Relaxed structures from a DFT study of an N vacancy near the interface of Al2O3 on Al0.25Ga0.75N(0001)

They can include metastable forms and reference structures, such as a clean host or a free molecule. Learned potentials proposed many of the starting structures, and made any amorphous part.

A reaction's end (Al71Ga56H5N74O79, charge +2), relaxed in HSE06:
285
Lattice="11.4785 0 0 -0.4415 11.47 0 -0.3357 -0.4538 23.5157" pbc="T T T"
N 3.486 0.886 0.022
N 5.573 3.18 0.058
N 2.526 3.999 0.124
N 10.944 4.795 0.117
N 7.836 5.495 0.078
N 0.796 10.09 0.074
N 0.352 1.681 0.215
N 8.718 2.401 0.159
N 4.705 6.29 0.21
N 6.913 8.592 0.192
N 6.528 0.163 0.321
N 1.729 7.079 0.286
N 10.034 7.842 0.333
N 3.941 9.327 0.255
N 9.109 10.922 0.339
Al 5.17 1.46 0.718
Ga 2.182 2.18 0.708
Ga 10.468 3.01 0.739
Ga 7.342 3.72 0.679
Ga 2.563 10.621 0.745
Ga 4.317 4.465 0.759
Ga 1.215 5.253 0.794
Ga 9.564 5.998 0.8
Ga 6.532 6.763 0.773
Al 3.481 7.572 0.841
Ga 0.349 8.347 0.842
Ga 10.95 11.336 0.801
Al 8.273 0.722 0.871
Ga 8.657 9.088 0.887
Al 5.658 9.835 0.853
N 5.163 1.393 2.675
N 2.148 2.168 2.708
N 10.507 2.97 2.709
N 7.392 3.725 2.694
N 4.308 4.489 2.734
N 6.514 6.795 2.738
N 3.391 7.557 2.737
N 5.651 9.889 2.749
N 2.546 10.663 2.72
N 8.227 0.686 2.759
N 1.232 5.297 2.764
N 9.605 6.009 2.766
N 0.386 8.299 2.794
N 8.714 9.081 2.814
N 10.938 11.369 2.769
Al 6.489 0.181 3.323
Al 3.442 0.922 3.305
Ga 0.357 1.707 3.312
Ga 8.726 2.478 3.339
Ga 5.634 3.193 3.304
Ga 2.546 3.979 3.318
Ga 7.824 5.501 3.345
Ga 4.747 6.283 3.339
Ga 3.863 9.359 3.332
Ga 9.132 10.882 3.344
Ga 10.941 4.748 3.369
Al 1.677 7.039 3.365
Ga 10.061 7.799 3.365
Ga 6.94 8.572 3.388
Ga 0.81 10.1 3.365
N 6.51 0.178 5.236
N 3.407 0.881 5.248
N 0.314 1.716 5.326
N 8.785 2.473 5.317
N 5.642 3.211 5.276
N 2.543 3.97 5.311
N 10.925 4.699 5.345
N 7.808 5.542 5.31
N 4.789 6.311 5.309
N 1.661 7.027 5.277
N 10.032 7.832 5.329
N 3.832 9.381 5.297
N 0.813 10.12 5.338
N 9.132 10.828 5.327
N 6.978 8.558 5.35
Ga 11.335 -0.109 5.775
Ga 2.119 2.182 5.84
Ga 8.264 0.689 5.897
Ga 5.178 1.433 5.884
Al 10.498 2.962 5.94
Ga 7.412 3.736 5.902
Ga 4.331 4.509 5.873
Ga 1.212 5.251 5.936
Ga 9.598 6.021 5.91
Al 6.526 6.802 5.895
Ga 3.427 7.576 5.904
Ga 0.34 8.312 5.922
Al 8.721 9.064 5.9
Ga 5.627 9.864 5.895
Al 2.549 10.613 5.905
H 1.008 0.256 7.464
N 5.141 1.457 7.842
N 4.282 4.505 7.822
N 6.54 6.811 7.789
N 8.766 9.093 7.805
N 5.589 9.884 7.849
N 2.547 10.62 7.823
N 0.106 -0.001 7.899
N 8.291 0.711 7.871
N 10.5 2.913 7.869
N 7.436 3.703 7.863
N 1.25 5.201 7.923
N 9.617 6.01 7.859
N 3.431 7.629 7.865
N 0.349 8.29 7.882
Ga 5.632 3.242 8.44
Ga 4.772 6.32 8.415
Ga 6.951 8.612 8.432
Ga 6.477 0.195 8.502
Ga 3.376 0.955 8.497
Al 8.726 2.462 8.467
Al 2.619 4.066 8.511
Ga 10.899 4.739 8.527
Ga 7.84 5.526 8.47
Ga 1.693 7.041 8.513
Ga 10.059 7.777 8.514
Al 3.87 9.385 8.464
Ga 9.069 10.837 8.505
Ga 0.873 9.976 8.62
Al 0.188 1.729 8.686
N 8.78 2.472 10.344
N 4.774 6.285 10.33
N 5.603 3.277 10.367
N 2.651 3.979 10.385
N 7.811 5.541 10.416
N 6.949 8.714 10.361
N 3.859 9.425 10.355
N 9.248 10.888 10.404
N 6.462 0.218 10.455
N 3.349 0.908 10.46
N 0.293 1.697 10.546
N 10.873 4.704 10.486
N 1.7 7.028 10.477
N 10.069 7.759 10.453
N 0.86 10.028 10.535
Ga 7.4 3.724 10.926
Ga 1.228 5.209 10.913
Ga 5.122 1.526 11.032
Al 4.401 4.572 11.001
Ga 6.509 6.876 10.968
Ga 3.504 7.606 10.978
Ga 8.756 9.102 11.011
Al 5.599 9.917 10.996
Ga 8.283 0.694 11.06
Ga 2.094 2.242 11.113
Al 10.433 2.961 11.097
Al 2.568 10.605 11.124
Ga -0.051 -0.203 11.223
Ga 9.53 6.019 11.195
Ga 0.341 8.232 11.185
H 8.376 0.626 12.591
O 7.328 3.345 12.74
O 1.173 4.997 12.726
O 6.619 7.378 12.717
O 5.331 9.929 12.727
O 4.718 2.031 12.832
O 4.748 4.768 12.754
O 3.896 7.493 12.768
O 9.09 8.964 12.819
O 10.388 2.992 12.894
O 2.596 10.798 12.901
O 1.871 2.442 12.999
O 9.005 6.115 13.013
O -0.236 10.726 12.999
O 0.249 7.862 13.059
Al 5.688 3.375 13.641
Al 8.173 7.658 13.573
Al 0.489 3.597 13.704
Al 5.341 8.316 13.706
Al 8.727 2.857 13.789
Al 4.016 6.057 13.8
Al 0.855 6.37 13.815
Al 4.164 10.754 13.849
Al 3.318 2.162 14.002
Al 10.585 9.182 13.988
Al 1.143 11.153 14.213
O 8.695 1.266 14.608
O -0.356 5.321 14.581
O 2.438 6.17 14.648
O 5.552 0.424 14.815
O 4.172 3.516 14.849
Al 9.342 5.707 14.815
O 6.986 8.576 14.754
O 5.128 6.799 14.906
O 4.26 9.321 14.87
O 3.11 0.669 14.986
O 9.622 7.607 14.982
O 0.449 0.798 15.079
O 6.729 2.914 15.071
O 9.033 3.962 15.07
O 0.742 9.636 15.122
O 9.484 10.2 15.123
Al 10.174 0.453 15.271
Al 7.059 1.081 15.445
O 0.868 3.353 15.418
O 7.535 5.863 15.53
Al 8.017 9.554 15.855
Al 6.527 7.25 16.016
Al 7.507 4.15 16.195
Al -0.105 4.749 16.342
Al 4.531 0.758 16.367
Al 2.377 6.361 16.421
O 7.279 11.02 16.417
Al 0.555 1.938 16.574
Al 4.352 3.859 16.598
Al 4.044 9.039 16.563
O 2.531 8.11 16.726
O 10.31 1.31 16.778
O 9.762 5.695 16.811
O 0.743 6.182 16.812
Al 0.994 9.097 16.778
Al 9.658 7.473 16.923
O 6.164 1.347 17.037
O 7.999 8.174 16.976
O 3.816 2.262 17.133
O 5.933 4.419 17.226
O 5.32 7.951 17.225
O 3.265 5.112 17.291
O 10.807 8.785 17.307
O 3.963 10.668 17.304
O -0.193 3.427 17.566
O 8.496 3.718 17.677
Al 7.166 0.297 17.943
O 1.516 1.335 18.011
Al 9.611 2.397 17.965
O 1.563 9.803 18.363
Al 9.081 5.252 18.57
O 8.492 1.113 18.657
Al 3.253 2.233 18.811
O 9.726 7.102 18.859
Al 5.066 7.588 18.948
Al 10.285 9.231 18.977
Al 1.524 -0.085 19.106
Al 5.885 4.551 19.05
O 5.903 10.714 19.096
O 2.105 3.595 19.23
O 8.685 10.024 19.231
Al 4.086 10.572 19.222
O -0.632 10.938 19.186
Al 0.278 3.366 19.349
Al 2.922 5.225 19.25
O 4.644 5.924 19.304
O 1.672 6.566 19.345
O 3.738 8.734 19.27
O 3.395 0.526 19.48
O 10.554 2.071 19.488
O 4.782 3.197 19.527
O 10.639 4.843 19.519
Al 1.939 8.369 19.528
Al 9.846 0.401 19.576
O 7.521 5.124 19.58
Al -0.19 6.579 19.706
Al 7.107 9.612 19.736
O 6.487 8.022 19.816
O 0.108 8.434 19.961
O 1.58 -0.349 21.026
O 6.701 1.998 21.234
O 0.54 3.525 21.23
O 3.033 5.047 21.18
O 3.979 10.529 21.198
O 9.286 0.531 21.302
O 3.404 2.204 21.437
Al 5.215 2.856 21.401
O 5.781 4.676 21.43
O 2.038 8.582 21.35
Al 3.179 0.375 21.541
O 8.921 3.768 21.484
Al 7.578 5.044 21.509
O 10.809 6.293 21.468
O 7.228 9.675 21.508
O 8.007 6.84 21.615
O 4.815 7.556 21.606
O 10.018 9.198 21.64
Al 0.467 9.516 21.627
Al 2.235 3.557 21.744
Al 10.581 4.467 21.701
Al 8.32 2.04 21.771
Al 6.615 7.991 21.753
Al 4.46 5.812 21.852
Al 3.662 8.918 21.897
Al 9.617 7.46 22.017
Al 8.74 10.395 22.027
H 0.008 1.203 22.711
H 6.219 -0.313 22.812
H 1.365 6.648 22.782
